Relaxed structures: amorphous W75N15Hf10

A learned potential made each cell by melting and quenching, and DFT then relaxed it at 0 K.

A cell of the glass, with its volume free (Hf10N14W73), relaxed in r2SCAN:
97
Lattice="11.4475 0 0 0 11.4475 0 0 0 11.4475" pbc="T T T"
W 2.262 11.39 0.161
W 0.996 4.111 0.294
W 10.603 8.384 0.315
N 7.14 6.065 0.635
W 6.228 10.202 0.573
W 7.758 4.087 0.674
W 10.923 11.157 0.706
W 7.388 1.248 0.856
W 4.336 1.232 0.989
W 10.142 2.482 1.092
W 10.155 5.433 1.384
N 9.238 0.587 1.521
W 3.974 9.785 1.572
W 1.596 2.004 1.772
Hf 8.164 7.699 1.76
W 0.993 6.395 1.936
W 1.305 9.332 1.975
W 5.759 5.578 2.105
N 1.025 11.411 2.051
W 3.337 4.066 2.223
W 6.038 2.879 2.311
W 3.434 7.251 2.326
W 8.119 10.718 2.704
N 8.926 5.885 2.911
W 0.095 3.876 3.031
W 5.569 0.02 3.06
W 10.733 0.818 3.144
W 5.934 8.562 3.107
W 10.539 9.104 3.122
W 8.812 3.83 3.487
Hf 2.618 11.339 3.513
W 4.154 2.16 3.988
W 10.56 6.597 4.135
W 7.44 6.251 4.221
W 1.711 8.009 4.331
W 1.946 5.386 4.373
W 4.493 6.297 4.447
N 11.167 10.622 4.361
W 7.416 1.77 4.573
W 1.583 2.547 4.622
W 5.954 4.054 4.56
W 8.412 8.728 4.585
W 4.103 9.221 4.795
W 9.354 11.237 5.194
N 2.021 9.903 5.257
W 6.551 10.787 5.314
W 10.28 2.214 5.432
W 0.891 0.192 5.701
W 11.367 4.528 6.035
W 6.22 8.11 6.027
Hf 11.019 9.07 5.987
W 3.62 1.066 6.32
W 8.326 4.066 6.294
W 3.381 3.963 6.404
W 9.136 6.845 6.352
W 6.107 5.507 6.687
W 3.455 6.769 6.793
N 4.296 8.716 6.809
W 5.632 2.654 6.959
W 0.715 6.68 7.031
W 8.101 1.222 7.242
W 8.22 9.607 7.226
W 1.336 2.224 7.342
Hf 2.234 9.441 7.363
W 4.997 10.541 7.483
N 6.841 11.204 7.724
W 10.889 0.063 7.772
W 10.3 2.778 8.029
N 0.119 9.527 8.02
W 9.986 5.417 8.348
W 7.544 6.735 8.46
W 5.342 8.104 8.577
W 10.191 8.15 8.69
W 2.639 0.354 8.772
Hf 1.475 4.515 8.777
W 4.582 4.936 8.791
N 5.504 3.089 9.116
Hf 7.604 3.656 9.141
W 2.836 7.1 9.296
Hf 5.775 0.966 9.57
W 0.684 9.963 9.928
Hf 9.179 0.754 9.989
Hf 8.007 9.251 10.131
W 3.882 9.866 10.104
W 0.478 1.655 10.181
N 5.816 9.099 10.286
W 10.176 3.926 10.429
W 0.294 6.479 10.357
W 2.886 2.552 10.52
N 7.317 11.379 10.635
W 8.718 6.335 10.698
N 9.944 10.038 10.694
N 8.542 2.549 10.979
W 5.204 3.562 11.165
Hf 5.453 7.243 11.292
W 3.198 5.5 11.408
W 2.223 8.198 11.444

A cell of the glass, with its volume free (Hf10N16W77), relaxed in r2SCAN:
103
Lattice="11.6268 0 0 0 11.6268 0 0 0 11.6268" pbc="T T T"
W 5.854 4.514 0.02
W 10.17 6.672 0.049
W 8.162 8.66 0.204
W 2.372 8.863 0.257
W 3.53 3.26 0.522
W 8.732 4.181 0.549
W 6.746 11.122 0.822
W 9.554 10.939 1.053
W 1.372 1.944 1.157
W 0.782 7.101 1.249
W 4.023 0.908 1.528
W 0.558 10.958 1.62
W 6.097 2.337 1.835
N 0.228 3.497 1.8
N 6.991 4.506 1.756
W 5.383 8.808 1.843
W 10.252 2.046 1.902
W 7.635 6.604 1.861
W 10.235 8.395 2.23
W 10.6 5.15 2.293
W 3.063 10.223 2.368
N 2.125 0.584 2.483
W 5.021 5.431 2.461
Hf 1.971 4.699 2.557
W 7.964 0.806 2.823
W 2.936 7.513 2.931
W 7.978 9.492 3.153
Hf 8.141 3.913 3.385
W 5.777 10.974 3.492
W 10.198 11.127 3.518
W 0.312 6.968 3.837
Hf 0.699 1.538 3.936
W 4.285 3.361 3.955
N 0.263 4.964 3.959
W 5.971 7.59 3.997
W 8.883 6.872 4.169
W 3.251 0.424 4.346
Hf 1.062 9.642 4.383
W 9.699 2.042 4.59
N 2.485 2.463 4.551
W 6.321 1.948 4.839
W 3.762 6.038 5.034
W 4.052 9.168 4.97
W 9.941 9.151 5.201
N 1.312 0 5.254
W 7.004 5.43 5.278
N 11.326 2.963 5.379
W 10.221 4.821 5.353
Hf 1.47 4.166 5.591
W 8.022 0.085 5.8
N 3.776 4.126 5.873
W 6.934 9.285 5.991
W 5.179 11.48 6.186
W 11.059 11.56 6.166
N 2.019 6.079 6.371
W 0.062 6.82 6.44
N 9.563 1.399 6.574
Hf 3.307 2.207 6.69
W 8.125 3.095 6.652
W 8.937 7.379 6.785
W 2.373 10.813 6.761
W 5.633 7.091 6.858
W 2.559 7.966 6.877
W 5.421 4.216 6.996
W 11.174 2.495 7.462
N 1.505 3.248 7.523
W 0.013 9.145 7.604
W 9.137 9.988 7.632
W 6.041 1.733 7.785
W 4.635 9.49 7.772
W 7.982 5.379 7.921
Hf 2.321 5.193 8.447
W 8.861 1.088 8.48
W 10.656 5.73 8.586
W 6.645 10.968 8.591
W 3.711 0.392 8.826
W 0.309 11.599 8.773
W 6.992 8.326 9.021
W 5.49 5.709 9.174
W 2.135 9.657 9.212
W 3.805 7.624 9.327
W 1.589 2.296 9.365
W 9.673 7.996 9.377
W 4.236 3.274 9.459
W 7.102 3.365 9.496
W 9.775 3.449 9.496
W 0.825 7.283 9.918
W 8.963 10.625 10.175
N 2.457 4.012 10.359
W 8.044 5.99 10.46
N 6.99 10.006 10.463
W 5.351 1.342 10.827
Hf 4.82 9.997 10.766
W 11.143 1.052 11.05
W 2.201 11.542 11.012
W 11.346 9.505 11.086
W 8.38 1.481 11.327
Hf 0.41 4.338 11.273
N 10.097 2.842 11.437
W 5.843 7.134 11.415
N 6.793 2.693 11.483
Hf 3.119 5.929 11.504
N 4.078 7.991 11.477

A cell of the glass, with its volume free (Hf10N14W73), relaxed in r2SCAN:
97
Lattice="11.4768 0 0 0 11.4768 0 0 0 11.4768" pbc="T T T"
N 3.455 11.267 0.03
Hf 6.524 3.401 0.324
W 5.709 11.132 0.435
W 3.708 4.895 0.529
W 10.583 7.46 0.624
W 10.708 4.504 0.85
Hf 6.83 6.57 0.782
W 2.898 9.531 0.861
W 11.082 1.371 0.961
W 1.669 6.771 1.063
N 5.335 1.548 1.167
N 9.938 9.182 1.351
N 4.965 9.516 1.457
W 0.362 10.046 1.742
W 8.775 10.827 1.651
W 1.628 3.379 1.839
W 8.953 2.526 2.023
W 4.346 7.576 2.019
W 6.773 9.151 2.313
N 7.998 7.415 2.42
W 6.842 1.041 2.476
W 5.221 5.154 2.533
W 4.424 2.698 2.613
W 8.893 5.604 2.618
N 2.307 10.468 2.673
W 0.155 5.942 2.953
W 1.326 0.74 3.087
W 2.714 5.361 3.291
W 2.034 8.37 3.251
W 7.078 3.672 3.541
Hf 9.547 8.629 3.545
W 10.179 0.426 3.57
W 10.965 3.301 3.607
Hf 4.175 10.446 3.746
Hf 6.592 6.962 4.134
N 7.433 8.895 4.335
W 2.577 2.556 4.426
W 7.325 10.923 4.544
W 5.372 1.585 4.854
W 0.487 10.186 4.905
W 3.829 7.151 5.038
W 8.425 1.889 5.055
W 4.682 4.464 5.082
W 10.17 6.039 5.063
W 1.121 7.249 5.318
N 5.573 10.99 5.377
W 1.281 4.476 5.45
W 7.904 4.984 5.59
W 11.374 1.618 5.705
W 2.293 0.5 6.079
W 9.54 11.008 6.11
W 2.921 9.352 6.193
W 7.822 8.567 6.305
W 10.501 8.522 6.507
W 9.781 3.641 6.627
W 6.46 3.08 6.65
W 3.714 3.015 6.937
W 4.679 0.143 7.027
W 5.86 6.105 6.983
W 3.045 5.747 7.422
W 0.147 5.981 7.393
N 0.876 1.193 7.542
W 8.928 6.395 7.551
W 1.071 3.346 7.772
W 4.827 8.331 7.85
N 6.905 9.305 7.9
Hf 8.052 1.439 8.133
W 1.756 7.997 8.072
Hf 0.522 10.455 8.105
W 8.924 10.125 8.58
W 2.56 1.305 8.774
W 7.581 4.438 8.77
N 4.506 0.444 9.101
Hf 10.817 1.268 9.143
W 5.38 2.277 9.086
W 10.441 4.449 9.106
W 7.2 7.66 9.115
W 10.416 7.857 9.221
W 6.199 10.694 9.219
W 3.133 4.101 9.398
Hf 3.374 10.112 9.493
W 5.301 5.714 9.571
N 7.37 2.534 9.934
W 1.035 5.778 9.991
W 3.282 7.189 10.323
N 4.762 3.678 10.603
W 1.041 8.7 10.623
N 7.056 5.213 10.665
W 9.021 5.943 10.695
W 9.266 2.882 10.784
W 0.978 3.056 10.779
W 10.455 10.327 10.842
W 1.382 0.07 10.949
W 8.239 0.491 10.883
W 5.411 8.534 10.967
W 8.08 9.126 11.115
Hf 3.634 1.889 11.425

A cell of the glass, with its volume free (Hf10N16W77), relaxed in r2SCAN:
103
Lattice="11.6888 0 0 0 11.6888 0 0 0 11.6888" pbc="T T T"
W 3.314 9.918 0.038
W 6.328 1.229 0.076
W 0.826 6.113 0.077
W 5.199 7.675 0.087
W 3.779 5.474 0.159
W 6.361 10.298 0.525
W 11.261 1.936 0.591
W 0.717 10.436 0.82
W 9.398 9.441 0.965
W 2.381 2.873 1.144
W 3.744 0.483 1.333
W 9.711 6.555 1.254
W 7.687 2.865 1.427
W 5.008 3.423 1.392
W 7.254 5.393 1.396
W 2.791 7.725 1.38
Hf 8.916 0.399 1.453
W 0.182 4.314 1.764
W 7.249 7.942 1.837
N 11.056 0.529 2.031
W 0.119 7.982 2.126
W 4.853 9.597 2.566
W 9.516 4.034 2.732
W 1.347 0.794 2.76
W 5.86 0.925 2.763
W 5.131 6.633 2.766
N 1.808 3.862 2.9
W 1.911 9.714 3.079
W 7.584 10.322 3.111
W 10.712 10.485 3.137
Hf 2.445 5.791 3.418
W 9.363 8.23 3.547
W 3.337 2.626 3.567
N 9.087 0.032 3.686
W 10.714 1.745 3.707
W 5.829 3.969 3.737
W 7.874 5.941 3.921
W 10.866 5.999 3.895
W 8.029 1.72 4.152
W 3.442 11.459 4.263
W 3.709 8.205 4.468
W 0.568 3.618 4.579
W 6.695 8.325 4.7
W 0.543 8.026 5.01
W 5.284 1.58 5.187
W 5.866 10.713 5.241
W 0.352 11.292 5.235
W 9.219 3.914 5.34
W 5.227 6.209 5.484
W 3.62 4.069 5.739
Hf 8.925 10.758 5.686
W 2.172 1.484 5.876
W 9.249 7.54 6.034
W 6.652 3.965 6.179
W 2.178 9.801 6.153
W 10.686 1.946 6.431
W 2.388 6.37 6.423
W 11.035 5.613 6.534
W 7.669 1.625 6.709
N 11.216 7.612 6.685
N 10.649 11.452 6.791
W 4.393 8.678 7.086
N 9.14 9.179 7.223
N 5.962 5.495 7.345
N 2.976 3.143 7.41
W 0.943 3.563 7.378
W 7.212 8.839 7.386
W 3.741 11.306 7.446
W 8.084 5.804 7.479
Hf 4.844 2.163 7.733
Hf 11.222 9.372 7.675
N 1.036 5.612 7.805
W 6.445 11.24 7.909
W 0.609 0.299 8.046
N 3.618 6.93 8.035
W 9.356 3.64 8.237
W 9.373 0.542 8.382
W 5.748 6.962 8.67
Hf 3.695 4.835 8.758
W 2.45 1.808 8.907
N 0.964 8.575 9.118
W 11.123 5.296 9.21
W 6.931 1.921 9.258
N 5.405 3.537 9.287
N 7.538 6.257 9.402
W 11.29 2.346 9.463
W 1.918 10.359 9.454
W 5.356 9.458 9.671
Hf 2.721 7.601 9.815
W 4.501 0.137 10.125
N 2.399 5.588 10.306
W 7.939 10.944 10.27
Hf 6.828 4.587 10.448
N 9.496 9.477 10.451
W 10.721 11.297 10.516
W 1.449 3.774 10.642
Hf 7.995 7.89 10.607
W 4.22 2.678 10.737
W 8.915 1.973 10.765
N 10.454 6.398 10.817
Hf 11.364 8.419 10.768
W 1.725 0.804 11.14
W 9.938 4.347 11.487

A cell of the glass, with its volume free (Hf10N14W73), relaxed in r2SCAN:
97
Lattice="11.4782 0 0 0 11.4782 0 0 0 11.4782" pbc="T T T"
W 10.036 1.66 0.034
W 2.088 10.07 0.284
W 10.836 10.274 0.408
Hf 2.292 6.655 0.611
W 10.69 7.364 0.748
N 3.657 2.031 0.917
W 9.551 4.6 0.877
N 4.269 7.424 1.198
W 6.429 7.447 1.233
W 8.592 8.962 1.378
W 4.588 5.378 1.561
Hf 8.057 2.248 1.885
N 3.048 9.609 1.91
W 7.201 5 1.955
Hf 3.806 0.22 2.115
W 5.227 2.907 2.075
N 0.804 7.214 2.054
W 0.625 0.236 2.241
W 10.993 2.551 2.427
Hf 2.4 3.328 2.391
W 11.315 5.347 2.58
N 2.883 5.423 2.671
W 9.294 11.236 2.69
W 4.549 8.659 2.811
W 11.273 8.848 2.851
W 8.845 6.885 2.967
N 5.392 10.522 3.03
W 7.051 9.334 3.395
W 6.539 0.666 3.511
W 2.057 9.881 3.629
W 9.175 4.407 3.815
W 1.78 6.642 3.841
W 6.182 6.559 4.019
W 6.914 3.335 4.327
W 2.004 1.119 4.43
W 4.073 5.087 4.396
W 4.442 2.198 4.494
W 9.135 1.758 4.652
W 11.095 11.196 4.691
W 0.047 3.707 4.844
W 9.558 8.645 4.843
Hf 4.733 10.788 5.144
W 3.601 8.048 5.178
W 7.996 10.741 5.423
W 10.496 6.144 5.463
W 0.741 8.461 5.51
W 2.401 3.506 5.837
W 6.381 8.458 5.866
W 7.791 6.096 5.964
W 2.132 10.596 6.28
W 5.618 3.677 6.437
W 6.658 1.269 6.516
W 2.067 6.101 6.49
W 0.437 1.645 6.647
W 9.172 3.466 6.836
W 5.086 6.369 6.841
W 3.526 1.301 6.997
W 9.319 0.682 7.119
W 11.075 10.109 7.11
W 8.567 8.929 7.414
W 11.464 7.358 7.713
N 5.3 0.501 7.834
W 0.096 4.42 7.845
W 3.719 4.466 7.949
W 9.11 6.209 8.09
Hf 3.206 8.438 8.143
W 6.953 4.693 8.409
W 6.573 7.756 8.679
N 10.301 9.036 8.663
W 6.943 10.709 8.741
W 1.538 11.303 8.757
W 5.274 2.364 8.932
W 2.166 2.622 8.859
N 5.219 9.435 8.96
W 10.967 1.934 9.051
W 7.981 1.858 9.274
W 2.036 5.837 9.3
W 4.059 11.179 9.267
W 9.977 11.014 9.47
W 9.367 4.008 9.72
N 2.39 9.61 9.794
W 0.452 8.805 9.922
W 4.96 5.744 9.988
W 10.9 6.171 10.023
N 3.336 7.169 10.081
W 8.944 8.574 10.167
N 6.101 7.347 10.679
W 7.92 6.228 10.769
Hf 4.512 8.746 10.916
W 3.679 3.653 11.043
W 6.694 3.736 11.133
Hf 0.608 3.923 11.134
W 8.111 11.078 11.249
Hf 5.578 1.074 11.313
N 7.795 1.737 11.309
N 4.127 10.941 11.344
Hf 1.794 1.286 11.377

A cell of the glass, with its volume free (Hf10N16W77), relaxed in r2SCAN:
103
Lattice="11.6558 0 0 0 11.6558 0 0 0 11.6558" pbc="T T T"
N 1.04 2.007 0.066
N 10.048 6.04 0.141
W 6.248 6.111 0.064
N 9.586 9.723 0.338
W 3.904 4.637 0.55
W 5.33 9.424 0.467
W 8.499 4.682 0.582
W 10.73 2.592 0.785
N 0.827 7.741 0.813
W 9.407 7.813 1.046
W 7.787 1.973 1.159
Hf 2.365 9.33 1.324
W 8.03 10.473 1.486
W 1.941 6.194 1.57
N 7.622 6.313 1.626
W 11.041 5.028 1.748
N 4.149 10.553 1.701
W 5.732 0.125 1.927
W 10.967 10.261 1.928
W 0.77 0.743 1.959
W 1.731 3.221 2.014
W 4.45 7.1 2.057
W 6.989 8.2 2.23
W 4.676 2.483 2.37
W 6.411 4.622 2.385
W 9.569 0.809 2.627
W 3.101 0.281 2.84
W 9.184 3.544 3.035
W 3.666 4.816 3.243
Hf 0.02 7.687 3.205
Hf 8.755 6.406 3.492
W 6.981 2.03 3.662
W 9.277 9.316 3.755
Hf 4.763 9.522 3.825
W 11.523 2.511 4.013
W 1.141 5.064 4.099
W 1.729 10.172 4.068
W 2.803 7.316 4.185
W 7.278 11.087 4.173
W 2.621 2.725 4.453
W 5.563 6.313 4.542
W 11.025 11.33 4.456
W 4.668 0.643 4.936
W 5.143 3.509 4.99
N 3.131 9.028 5.038
W 10.424 4.862 5.099
N 7.494 6.341 5.14
W 7.63 4.269 5.177
W 7.274 8.423 5.21
W 9.124 1.763 5.254
W 1.794 0.713 5.82
W 10.057 7.917 5.946
W 3.256 5.279 6.231
W 0.895 6.721 6.153
W 8.863 10.682 6.325
W 6.771 1.567 6.401
W 0.219 9.786 6.445
W 0.767 3.428 6.703
W 6.104 10.46 6.68
N 3.611 0.464 6.8
W 10.925 0.913 6.818
W 5.2 7.738 6.802
W 3.218 9.94 6.814
W 3.915 2.546 7.075
W 8.031 6.319 7.091
N 1.681 8.425 7.092
W 6.004 4.54 7.321
N 10.039 9.251 7.505
N 1.1 1.582 7.638
Hf 9.161 3.402 7.625
N 2.637 3.925 7.741
W 10.464 5.845 7.841
W 7.873 8.824 7.977
W 3.047 7.486 8.271
W 8.464 0.715 8.449
N 11.191 3.95 8.432
W 1.237 11.382 8.541
W 1.303 5.169 8.726
Hf 0.118 8.14 8.655
Hf 4.307 0.261 8.838
W 6.27 2.379 8.871
W 10.468 10.668 8.88
W 5.311 9.424 9.102
W 6.15 7.02 9.245
Hf 4.067 4.701 9.385
Hf 11.631 2.107 9.505
W 7.433 4.775 9.599
N 8.467 10.916 9.917
W 9.073 6.836 10.011
W 2.695 9.625 9.995
N 5.108 1.46 10.405
W 8.668 2.551 10.413
W 10.515 4.593 10.359
W 1.637 6.97 10.688
W 7.763 9.127 10.662
W 6.797 0.192 10.847
W 4.057 7.407 11.007
W 0.838 11.428 11.109
W 1.458 4.186 11.217
W 11.412 9.025 11.292
W 9.726 0.129 11.373
W 5.942 3.11 11.442
Hf 3.264 1.68 11.544
